Relaxed structures: Fd-3m LiZn(100) on P63/mmc MgMoN2(10-12)

4 cells of LiZn(100) on 2 of MgMoN2(10-12), with [001] along [1-210]; the film is strained by −4.2% and −4.3% in the plane and +7.2% along its normal. The learned potential PET-MAD placed the film on the substrate, for up to three pairs of terminations. DFT then relaxed up to 6 Å on each side of the interface, with the rest of the substrate held and the rest of the film rigid, and the same atoms of each slab alone.

The interface (32 Li, 40 Mg, 40 Mo, 80 N and 32 Zn atoms), relaxed in r2SCAN+rVV10:
224
Lattice="5.8126 0 0 0 11.6483 0 0 0 50.4" pbc="T T F"
N 1.452 8.853 7.619
N 4.358 8.853 7.619
N 0 0.19 8.598
N 2.906 0.19 8.598
Mo 1.456 10.308 8.609
Mo 4.362 10.308 8.609
Mg 0 7.703 8.684
Mg 2.906 7.703 8.684
Mg 1.454 1.771 8.77
Mg 4.36 1.771 8.77
N 0.001 3.385 8.962
N 2.908 3.385 8.962
Mo 1.46 4.795 9.383
Mo 4.366 4.795 9.383
N 0 9.605 9.935
N 2.907 9.605 9.935
N 1.455 6.783 10.089
N 4.362 6.783 10.089
Mo 0.002 11.52 10.828
Mo 2.908 11.52 10.828
N 1.455 1.378 10.96
N 4.362 1.378 10.96
Mg 0.003 2.894 11.126
Mg 2.909 2.894 11.126
Mg 1.454 8.72 11.144
Mg 4.361 8.72 11.144
N 1.455 4.501 11.314
N 4.361 4.501 11.314
Mo 0.002 6.049 11.486
Mo 2.908 6.049 11.486
N 1.453 10.711 12.111
N 4.359 10.711 12.111
N 0.001 7.923 12.467
N 2.908 7.923 12.467
Mo 1.453 0.941 13.026
Mo 4.359 0.941 13.026
N 0 2.469 13.216
N 2.906 2.469 13.216
Mg 1.453 4.035 13.396
Mg 4.359 4.035 13.396
Mg 0 9.859 13.396
Mg 2.906 9.859 13.396
N 0 5.6 13.576
N 2.906 5.6 13.576
Mo 1.453 7.128 13.774
Mo 4.359 7.128 13.774
N 0 0.138 14.333
N 2.906 0.138 14.333
N 1.453 9.018 14.729
N 4.359 9.018 14.729
Mo 0 2.029 15.287
Mo 2.906 2.029 15.287
N 1.453 3.557 15.486
N 4.359 3.557 15.486
Mg 0 5.122 15.666
Mg 2.906 5.122 15.666
Mg 1.453 10.946 15.666
Mg 4.359 10.946 15.666
N 1.453 6.688 15.846
N 4.359 6.688 15.846
Mo 0 8.216 16.044
Mo 2.906 8.216 16.044
N 1.453 1.226 16.602
N 4.359 1.226 16.602
N 0 10.106 16.999
N 2.906 10.106 16.999
Mo 1.453 3.116 17.557
Mo 4.359 3.116 17.557
N 0 4.644 17.755
N 2.906 4.644 17.755
Mg 0 0.386 17.935
Mg 2.906 0.386 17.935
Mg 1.453 6.21 17.935
Mg 4.359 6.21 17.935
N 0 7.775 18.116
N 2.906 7.775 18.116
Mo 1.453 9.303 18.314
Mo 4.359 9.303 18.314
N 0 2.314 18.872
N 2.906 2.314 18.872
N 1.453 11.194 19.268
N 4.359 11.194 19.268
Mo 0 4.204 19.827
Mo 2.906 4.204 19.827
N 1.453 5.732 20.025
N 4.359 5.732 20.025
Mg 1.453 1.473 20.205
Mg 4.359 1.473 20.205
Mg 0 7.298 20.205
Mg 2.906 7.298 20.205
N 1.453 8.863 20.385
N 4.359 8.863 20.385
Mo 0 10.391 20.584
Mo 2.906 10.391 20.584
N 1.453 3.401 21.142
N 4.359 3.401 21.142
N 0 0.633 21.538
N 2.906 0.633 21.538
Mo 1.453 5.292 22.097
Mo 4.359 5.292 22.097
N 0 6.82 22.295
N 2.906 6.82 22.295
Mg 0 2.561 22.475
Mg 2.906 2.561 22.475
Mg 1.453 8.385 22.475
Mg 4.359 8.385 22.475
N 0 9.951 22.655
N 2.906 9.951 22.655
Mo 1.453 11.479 22.853
Mo 4.359 11.479 22.853
N 0 4.489 23.412
N 2.906 4.489 23.412
N 1.453 1.721 23.808
N 4.359 1.721 23.808
Mo 0 6.38 24.366
Mo 2.906 6.38 24.366
N 1.453 7.908 24.565
N 4.359 7.908 24.565
Mg 1.453 3.649 24.745
Mg 4.359 3.649 24.745
Mg 0 9.473 24.745
Mg 2.906 9.473 24.745
N 1.454 11.043 24.922
N 4.359 11.043 24.923
Mo 0.001 0.919 25.12
Mo 2.906 0.919 25.118
N 1.453 5.584 25.678
N 4.36 5.584 25.679
N 0.001 2.805 26.071
N 2.906 2.805 26.068
Mo 1.45 7.469 26.644
Mo 4.363 7.471 26.644
N 0.003 9.01 26.84
N 2.902 9.008 26.847
Mg 2.911 4.743 27.012
Mg 5.81 4.741 27.018
Mg 1.449 10.584 27.026
Mg 4.364 10.579 27.035
N 0.001 0.486 27.191
N 2.906 0.484 27.187
Mo 1.455 2.008 27.386
Mo 4.358 2.008 27.378
N 2.908 6.697 27.964
N 5.812 6.686 27.97
N 1.463 3.896 28.323
N 4.356 3.9 28.328
Mo 2.913 8.58 28.844
Mo 5.807 8.567 28.861
N 1.46 10.087 29.134
N 4.357 10.073 29.131
Mg 0.002 0.004 29.328
Mg 2.905 0.01 29.304
Mg 1.456 5.774 29.266
Mg 4.346 5.776 29.337
N 1.453 1.584 29.446
N 4.355 1.581 29.434
Mo 2.91 3.103 29.628
Mo 5.808 3.102 29.623
N 0.016 5.05 30.604
N 2.885 5.193 30.684
Zn 1.416 9.683 31.144
Li 4.374 9.955 31.08
Li 1.549 6.978 31.34
Zn 4.528 7.48 31.288
Li 1.426 1.397 31.37
Zn 4.415 1.454 31.492
Li 4.358 4.298 31.538
Zn 1.463 4.194 31.657
Li 3.049 5.749 32.73
Zn 5.803 11.399 32.846
Li 2.884 11.383 32.889
Zn 2.887 2.688 33.021
Zn 5.8 5.718 33.023
Zn 2.94 8.644 32.999
Li 0.023 2.75 33.119
Li 0.066 8.616 33.09
Zn 1.467 1.209 34.627
Li 4.359 1.228 34.612
Zn 4.327 4.235 34.585
Li 1.539 4.275 34.563
Zn 1.544 7.103 34.567
Li 4.35 7.099 34.609
Zn 4.373 10.058 34.623
Li 1.467 10.078 34.686
Li 2.916 2.74 36.18
Zn 0.017 2.759 36.197
Li 0.024 5.658 36.212
Zn 0.018 8.567 36.21
Li 2.93 8.578 36.19
Li 0.002 11.477 36.232
Zn 2.931 5.659 36.255
Zn 2.931 11.475 36.272
Li 1.474 1.288 37.781
Zn 4.38 1.289 37.776
Zn 1.474 4.201 37.776
Li 4.38 4.2 37.781
Li 1.474 7.112 37.781
Zn 4.38 7.113 37.776
Zn 1.474 10.025 37.776
Li 4.38 10.024 37.781
Li 0.021 2.745 39.319
Li 2.928 5.657 39.319
Li 0.021 8.569 39.319
Li 2.928 11.482 39.319
Zn 2.927 2.746 39.371
Zn 0.02 5.659 39.371
Zn 2.927 8.571 39.371
Zn 0.02 11.483 39.371
Li 4.378 1.289 40.931
Li 1.471 4.201 40.931
Li 4.378 7.114 40.931
Li 1.471 10.026 40.931
Zn 1.473 1.291 40.994
Zn 4.379 4.203 40.994
Zn 1.473 7.115 40.994
Zn 4.379 10.027 40.994
Zn 0.017 2.746 42.439
Zn 2.924 5.658 42.439
Zn 0.017 8.57 42.439
Zn 2.924 11.482 42.439
Li 2.921 2.748 42.907
Li 0.015 5.66 42.907
Li 2.921 8.572 42.907
Li 0.015 11.484 42.907

The strained slab of Fd-3m LiZn(100) alone (32 Li and 32 Zn atoms), relaxed in r2SCAN+rVV10:
64
Lattice="5.8126 0 0 0 11.6483 0 0 0 25.6" pbc="T T F"
Li 1.473 1.269 6.866
Li 4.379 4.181 6.866
Li 1.473 7.093 6.866
Li 4.379 10.006 6.866
Zn 4.38 1.269 7.348
Zn 1.473 4.181 7.348
Zn 4.38 7.093 7.348
Zn 1.473 10.006 7.348
Zn 2.927 2.725 8.755
Zn 0.02 5.637 8.755
Zn 2.927 8.549 8.755
Zn 0.02 11.461 8.755
Li 0.02 2.725 8.864
Li 2.926 5.637 8.864
Li 0.02 8.549 8.864
Li 2.926 11.461 8.864
Zn 1.474 1.269 10.433
Zn 4.38 4.181 10.433
Zn 1.474 7.093 10.433
Zn 4.38 10.005 10.433
Li 4.38 1.268 10.476
Li 1.474 4.18 10.476
Li 4.38 7.093 10.476
Li 1.474 10.005 10.476
Zn 0.021 2.724 12.031
Li 2.927 2.724 12.024
Li 0.021 5.636 12.024
Zn 2.928 5.636 12.031
Zn 0.021 8.548 12.031
Li 2.927 8.548 12.024
Li 0.021 11.46 12.024
Zn 2.928 11.46 12.031
Li 1.475 1.267 13.587
Zn 4.381 1.268 13.583
Zn 1.475 4.18 13.583
Li 4.381 4.179 13.587
Li 1.475 7.091 13.587
Zn 4.381 7.092 13.583
Zn 1.475 10.004 13.583
Li 4.381 10.003 13.587
Li 0.022 2.724 15.126
Li 2.928 5.636 15.126
Li 0.022 8.548 15.126
Li 2.928 11.46 15.126
Zn 2.927 2.725 15.178
Zn 0.021 5.637 15.178
Zn 2.927 8.55 15.178
Zn 0.021 11.461 15.178
Li 4.378 1.268 16.738
Li 1.472 4.18 16.738
Li 4.378 7.092 16.738
Li 1.472 10.004 16.738
Zn 1.474 1.27 16.8
Zn 4.38 4.182 16.8
Zn 1.474 7.094 16.8
Zn 4.38 10.006 16.8
Zn 0.018 2.725 18.246
Zn 2.924 5.637 18.246
Zn 0.018 8.549 18.246
Zn 2.924 11.461 18.246
Li 2.922 2.726 18.713
Li 0.016 5.639 18.713
Li 2.922 8.55 18.713
Li 0.016 11.463 18.713
